Relaxed structures from a DFT study of the reaction GaCl(g) → GaCl* (adsorption of a growth species) on clean Si(001)-2×1, with its top layer of Ge

They can include metastable forms and reference structures, such as a clean host or a free molecule. Learned potentials proposed many of the starting structures, and made any amorphous part.

A slab (ClGaGe16H32Si96), relaxed in r2SCAN+rVV10 with the first 64 atoms held:
146
Lattice="15.3748 0 0 0 15.3748 0 0 0 25" pbc="T T F"
H 1.922 0.789 6
H 5.766 0.789 6
H 9.609 0.789 6
H 13.453 0.789 6
H 1.922 3.055 6
H 5.766 3.055 6
H 9.609 3.055 6
H 13.453 3.055 6
H 1.922 4.633 6
H 5.766 4.633 6
H 9.609 4.633 6
H 13.453 4.633 6
H 1.922 6.899 6
H 5.766 6.899 6
H 9.609 6.899 6
H 13.453 6.899 6
H 1.922 8.476 6
H 5.766 8.476 6
H 9.609 8.476 6
H 13.453 8.476 6
H 1.922 10.742 6
H 5.766 10.742 6
H 9.609 10.742 6
H 13.453 10.742 6
H 1.922 12.32 6
H 5.766 12.32 6
H 9.609 12.32 6
H 13.453 12.32 6
H 1.922 14.586 6
H 5.766 14.586 6
H 9.609 14.586 6
H 13.453 14.586 6
Si 1.922 1.922 6.968
Si 5.766 1.922 6.968
Si 9.609 1.922 6.968
Si 13.453 1.922 6.968
Si 1.922 5.766 6.968
Si 5.766 5.766 6.968
Si 9.609 5.766 6.968
Si 13.453 5.766 6.968
Si 1.922 9.609 6.968
Si 5.766 9.609 6.968
Si 9.609 9.609 6.968
Si 13.453 9.609 6.968
Si 1.922 13.453 6.968
Si 5.766 13.453 6.968
Si 9.609 13.453 6.968
Si 13.453 13.453 6.968
Si 0 1.922 8.327
Si 3.844 1.922 8.327
Si 7.687 1.922 8.327
Si 11.531 1.922 8.327
Si 0 5.766 8.327
Si 3.844 5.766 8.327
Si 7.687 5.766 8.327
Si 11.531 5.766 8.327
Si 0 9.609 8.327
Si 3.844 9.609 8.327
Si 7.687 9.609 8.327
Si 11.531 9.609 8.327
Si 0 13.453 8.327
Si 3.844 13.453 8.327
Si 7.687 13.453 8.327
Si 11.531 13.453 8.327
Si 3.903 0 9.685
Si 3.857 3.843 9.684
Si 7.644 3.847 9.691
Si 11.549 3.847 9.687
Si 15.328 3.844 9.686
Si 3.885 7.686 9.682
Si 7.653 7.677 9.667
Si 11.574 7.686 9.682
Si 15.362 7.683 9.678
Si 3.853 11.534 9.68
Si 7.628 11.538 9.678
Si 11.544 11.532 9.684
Si 15.328 11.536 9.679
Si 7.693 15.373 9.696
Si 11.583 15.373 9.693
Si 15.361 15.372 9.691
Si 9.604 7.677 10.934
Si 1.953 0.004 10.961
Si 1.902 3.849 10.968
Si 9.597 3.845 10.979
Si 1.938 7.693 10.966
Si 1.899 11.539 10.963
Si 9.576 11.559 10.952
Si 9.649 15.353 11.001
Si 5.742 3.837 11.119
Si 13.432 3.837 11.123
Si 5.781 7.683 11.112
Si 13.478 7.683 11.106
Si 5.734 11.542 11.11
Si 13.437 11.546 11.11
Si 5.802 15.372 11.121
Si 13.475 15.361 11.135
Si 9.534 9.606 12.22
Si 1.929 1.925 12.3
Si 9.619 1.923 12.317
Si 1.923 5.774 12.305
Si 9.622 5.787 12.313
Si 1.905 9.618 12.297
Si 1.938 13.46 12.301
Si 9.659 13.43 12.359
Si 5.774 1.918 12.519
Si 13.464 1.916 12.522
Si 5.752 5.76 12.51
Si 13.484 5.767 12.514
Si 5.736 9.613 12.489
Si 13.476 9.612 12.472
Si 5.792 13.453 12.521
Si 13.448 13.442 12.551
Si 11.404 9.579 13.576
Si 3.777 1.797 13.795
Si 11.476 1.758 13.81
Si 0.085 2.049 13.796
Si 7.77 2.029 13.804
Si 0.088 5.642 13.808
Si 7.751 5.61 13.785
Si 11.494 5.811 13.799
Si 3.765 5.905 13.801
Si 3.755 9.488 13.781
Si 0.068 9.753 13.797
Si 7.721 9.804 13.754
Si 0.089 13.323 13.79
Si 7.784 13.299 13.811
Si 3.793 13.592 13.789
Si 11.47 13.49 13.879
Ge 8.465 7.722 14.536
Ge 2.912 3.847 14.604
Ge 10.588 3.781 14.644
Ge 0.914 7.707 14.628
Ge 2.917 11.547 14.588
Ge 8.647 15.349 14.613
Ge 0.946 15.371 14.603
Ge 10.76 11.441 14.971
Ge 10.873 7.751 15.091
Ge 3.329 0.004 15.406
Ge 0.531 3.841 15.414
Ge 8.2 3.831 15.421
Ge 3.314 7.705 15.415
Ge 0.542 11.539 15.409
Ge 8.22 11.504 15.435
Ge 11.02 15.345 15.415
Ga 11.745 9.682 16.46
Cl 13.785 9.183 17.095

A slab (ClGaGe16H32Si96), relaxed in r2SCAN+rVV10 with the first 64 atoms held:
146
Lattice="15.3748 0 0 0 15.3748 0 0 0 25" pbc="T T F"
H 1.922 0.789 6
H 5.766 0.789 6
H 9.609 0.789 6
H 13.453 0.789 6
H 1.922 3.055 6
H 5.766 3.055 6
H 9.609 3.055 6
H 13.453 3.055 6
H 1.922 4.633 6
H 5.766 4.633 6
H 9.609 4.633 6
H 13.453 4.633 6
H 1.922 6.899 6
H 5.766 6.899 6
H 9.609 6.899 6
H 13.453 6.899 6
H 1.922 8.476 6
H 5.766 8.476 6
H 9.609 8.476 6
H 13.453 8.476 6
H 1.922 10.742 6
H 5.766 10.742 6
H 9.609 10.742 6
H 13.453 10.742 6
H 1.922 12.32 6
H 5.766 12.32 6
H 9.609 12.32 6
H 13.453 12.32 6
H 1.922 14.586 6
H 5.766 14.586 6
H 9.609 14.586 6
H 13.453 14.586 6
Si 1.922 1.922 6.968
Si 5.766 1.922 6.968
Si 9.609 1.922 6.968
Si 13.453 1.922 6.968
Si 1.922 5.766 6.968
Si 5.766 5.766 6.968
Si 9.609 5.766 6.968
Si 13.453 5.766 6.968
Si 1.922 9.609 6.968
Si 5.766 9.609 6.968
Si 9.609 9.609 6.968
Si 13.453 9.609 6.968
Si 1.922 13.453 6.968
Si 5.766 13.453 6.968
Si 9.609 13.453 6.968
Si 13.453 13.453 6.968
Si 0 1.922 8.327
Si 3.844 1.922 8.327
Si 7.687 1.922 8.327
Si 11.531 1.922 8.327
Si 0 5.766 8.327
Si 3.844 5.766 8.327
Si 7.687 5.766 8.327
Si 11.531 5.766 8.327
Si 0 9.609 8.327
Si 3.844 9.609 8.327
Si 7.687 9.609 8.327
Si 11.531 9.609 8.327
Si 0 13.453 8.327
Si 3.844 13.453 8.327
Si 7.687 13.453 8.327
Si 11.531 13.453 8.327
Si 3.888 0 9.686
Si 11.577 0.002 9.682
Si 15.368 0.004 9.676
Si 3.856 3.844 9.685
Si 7.634 3.844 9.686
Si 11.546 3.844 9.687
Si 15.326 3.844 9.685
Si 3.887 7.687 9.686
Si 7.668 7.691 9.691
Si 11.577 7.686 9.682
Si 15.367 7.683 9.676
Si 3.861 11.531 9.683
Si 7.635 11.531 9.689
Si 11.554 11.531 9.678
Si 15.33 11.531 9.68
Si 7.669 15.371 9.691
Si 1.9 3.843 10.968
Si 9.584 3.843 10.966
Si 1.939 7.69 10.97
Si 9.63 7.692 10.971
Si 1.905 11.531 10.961
Si 9.597 11.531 10.954
Si 1.939 15.372 10.97
Si 9.63 15.37 10.972
Si 5.779 -0.001 11.126
Si 13.482 0.016 11.097
Si 5.739 3.843 11.124
Si 13.432 3.844 11.122
Si 5.779 7.688 11.126
Si 13.482 7.672 11.097
Si 5.738 11.531 11.132
Si 13.436 11.531 11.111
Si 1.924 1.921 12.305
Si 9.61 1.92 12.305
Si 1.923 5.766 12.304
Si 9.61 5.766 12.305
Si 1.926 9.613 12.296
Si 9.627 9.625 12.303
Si 1.926 13.449 12.295
Si 9.627 13.436 12.305
Si 5.759 1.922 12.522
Si 13.464 1.922 12.515
Si 5.759 5.765 12.522
Si 13.464 5.766 12.516
Si 5.74 9.608 12.534
Si 13.478 9.587 12.476
Si 5.741 13.453 12.535
Si 13.478 13.476 12.477
Si 3.766 1.788 13.804
Si 11.465 1.798 13.789
Si 0.081 2.045 13.803
Si 7.758 2.05 13.797
Si 0.082 5.642 13.803
Si 7.758 5.635 13.798
Si 3.766 5.9 13.803
Si 11.465 5.894 13.789
Si 3.719 9.514 13.819
Si 11.504 9.461 13.768
Si 0.07 9.737 13.771
Si 7.771 9.731 13.781
Si 0.07 13.325 13.771
Si 7.771 13.329 13.783
Si 3.718 13.548 13.818
Si 11.505 13.604 13.768
Ge 8.635 0.006 14.608
Ge 2.907 3.844 14.61
Ge 10.602 3.845 14.604
Ge 0.95 7.697 14.605
Ge 8.634 7.68 14.609
Ge 10.756 11.533 14.594
Ge 0.95 15.366 14.606
Ge 2.845 11.531 14.904
Ga 5.628 11.526 15.347
Ge 11.023 0.001 15.399
Ge 0.525 3.844 15.412
Ge 8.219 3.843 15.41
Ge 3.324 7.695 15.418
Ge 11.021 7.69 15.4
Ge 0.361 11.531 15.416
Ge 8.334 11.53 15.39
Ge 3.324 15.366 15.418
Cl 3.752 11.529 17.078
